Relaxed surfaces of Pd3Sn2 (Ibam)

Miller indices refer to the conventional cell with roughly a = 6.6 Å, b = 10.9 Å, c = 5.3 Å. A slab's termination, or an adsorbate's site, needn't be the most stable one. Unless it was free, the lattice is the bulk crystal's, which may come from another functional.

A (010) slab with CO added as an adsorbate (1 C, 1 O, 24 Pd and 16 Sn atoms), relaxed in r2SCAN with the first 20 atoms held:
42
Lattice="5.286 6.6122 0 -5.286 6.6122 0 0 0 23.0949" pbc="T T F"
Sn 0 1.7 5.953
Sn -2.643 4.912 5.953
Sn 2.643 4.912 5.953
Sn 0 8.312 5.953
Pd 0 4.257 6.578
Pd -2.643 8.967 6.578
Pd 2.643 8.967 6.578
Pd 0 10.869 6.578
Pd -3.964 6.612 7.525
Pd -1.321 6.612 7.525
Pd 1.321 6.612 7.525
Pd 3.964 6.612 7.525
Pd 0 2.4 8.72
Pd -2.643 4.212 8.72
Pd 2.643 4.212 8.72
Pd 0 9.012 8.72
Sn 0 5.014 9.275
Sn -2.643 8.21 9.275
Sn 2.643 8.21 9.275
Sn 0 11.626 9.275
Sn 0.005 1.706 11.291
Sn -2.643 4.896 11.321
Sn 2.643 4.976 11.263
Sn -0.005 8.318 11.291
Pd -0.026 5.717 11.883
Pd 2.643 7.587 11.871
Pd 0.026 12.33 11.883
Pd -2.643 7.467 11.982
Pd 1.327 3.322 12.98
Pd -1.327 9.934 12.98
Pd -1.312 3.341 13.069
Pd 1.312 9.953 13.069
Pd 2.643 5.711 13.927
Pd 0.006 0.986 13.989
Pd -0.006 7.599 13.989
Pd -2.643 5.683 14.3
Sn 0.133 5.019 14.627
Sn -0.133 11.631 14.627
Sn -2.643 8.335 14.662
Sn 2.643 8.253 14.661
C -2.643 5.212 16.176
O -2.643 5.009 17.299

A (010) slab with CO added as an adsorbate (1 C, 1 O, 24 Pd and 16 Sn atoms), relaxed in r2SCAN with the first 20 atoms held:
42
Lattice="5.286 6.6122 0 -5.286 6.6122 0 0 0 23.0949" pbc="T T F"
Sn 0 1.7 5.953
Sn -2.643 4.912 5.953
Sn 2.643 4.912 5.953
Sn 0 8.312 5.953
Pd 0 4.257 6.578
Pd -2.643 8.967 6.578
Pd 2.643 8.967 6.578
Pd 0 10.869 6.578
Pd -3.964 6.612 7.525
Pd -1.321 6.612 7.525
Pd 1.321 6.612 7.525
Pd 3.964 6.612 7.525
Pd 0 2.4 8.72
Pd -2.643 4.212 8.72
Pd 2.643 4.212 8.72
Pd 0 9.012 8.72
Sn 0 5.014 9.275
Sn -2.643 8.21 9.275
Sn 2.643 8.21 9.275
Sn 0 11.626 9.275
Sn -2.592 4.942 11.237
Sn -0.004 1.686 11.332
Sn 2.614 4.868 11.325
Sn -0.018 8.233 11.253
Pd 0.074 5.668 11.933
Pd 2.647 7.51 11.882
Pd -2.707 7.586 11.855
Pd -0.046 12.271 11.892
Pd 1.361 9.865 12.916
Pd -1.206 3.35 13.04
Pd -1.342 9.846 12.977
Pd -2.845 5.655 13.806
Pd 1.383 3.601 13.944
Pd 0.14 0.978 13.968
Pd 3.022 5.764 14.022
Pd 0.151 7.59 13.987
Sn 2.762 8.32 14.641
Sn -2.475 8.087 14.688
Sn 0.141 11.478 14.705
Sn -0.525 5.179 14.869
C 2.31 4.591 15.496
O 2.368 4.486 16.652

A (010) slab (24 Pd and 16 Sn atoms), relaxed in HSE06+D4 with the first 20 atoms held:
40
Lattice="5.286 6.6122 0 -5.286 6.6122 0 0 0 23.0949" pbc="T T F"
Sn 0 1.7 5.953
Sn -2.643 4.912 5.953
Sn 2.643 4.912 5.953
Sn 0 8.312 5.953
Pd 0 4.257 6.578
Pd -2.643 8.967 6.578
Pd 2.643 8.967 6.578
Pd 0 10.869 6.578
Pd -3.964 6.612 7.525
Pd -1.321 6.612 7.525
Pd 1.321 6.612 7.525
Pd 3.964 6.612 7.525
Pd 0 2.4 8.72
Pd -2.643 4.212 8.72
Pd 2.643 4.212 8.72
Pd 0 9.012 8.72
Sn 0 5.014 9.275
Sn -2.643 8.21 9.275
Sn 2.643 8.21 9.275
Sn 0 11.626 9.275
Sn 0 1.698 11.256
Sn -2.643 4.914 11.256
Sn 2.643 4.914 11.256
Sn 0 8.31 11.256
Pd 0 5.718 11.815
Pd -2.643 7.506 11.815
Pd 2.643 7.506 11.815
Pd 0 12.33 11.815
Pd -1.321 3.306 12.965
Pd 1.321 3.306 12.965
Pd -1.321 9.918 12.965
Pd 1.321 9.918 12.965
Pd 0 0.952 13.95
Pd -2.643 5.66 13.95
Pd 2.643 5.66 13.95
Pd 0 7.564 13.95
Sn 0 4.996 14.521
Sn -2.643 8.228 14.521
Sn 2.643 8.228 14.521
Sn 0 11.608 14.521

A (010) slab with CO added as an adsorbate (1 C, 1 O, 24 Pd and 16 Sn atoms), relaxed in HSE06+D4 with the first 20 atoms held:
42
Lattice="5.286 6.6122 0 -5.286 6.6122 0 0 0 23.0949" pbc="T T F"
Sn 0 1.7 5.953
Sn -2.643 4.912 5.953
Sn 2.643 4.912 5.953
Sn 0 8.312 5.953
Pd 0 4.257 6.578
Pd -2.643 8.967 6.578
Pd 2.643 8.967 6.578
Pd 0 10.869 6.578
Pd -3.964 6.612 7.525
Pd -1.321 6.612 7.525
Pd 1.321 6.612 7.525
Pd 3.964 6.612 7.525
Pd 0 2.4 8.72
Pd -2.643 4.212 8.72
Pd 2.643 4.212 8.72
Pd 0 9.012 8.72
Sn 0 5.014 9.275
Sn -2.643 8.21 9.275
Sn 2.643 8.21 9.275
Sn 0 11.626 9.275
Sn -0.01 1.647 11.234
Sn 2.643 4.954 11.218
Sn 0.01 8.259 11.234
Sn -2.643 4.837 11.284
Pd -0.044 5.688 11.833
Pd 2.643 7.534 11.821
Pd 0.044 12.3 11.833
Pd -2.643 7.415 11.873
Pd 1.325 3.274 12.854
Pd -1.325 9.886 12.854
Pd -1.311 3.28 12.988
Pd 1.311 9.893 12.988
Pd 0.003 0.936 13.945
Pd 2.643 5.65 13.882
Pd -0.003 7.548 13.945
Pd -2.643 5.638 14.156
Sn 0.133 4.95 14.502
Sn 2.643 8.196 14.545
Sn -2.643 8.292 14.506
Sn -0.133 11.562 14.502
C -2.643 5.139 16.02
O -2.643 4.898 17.128
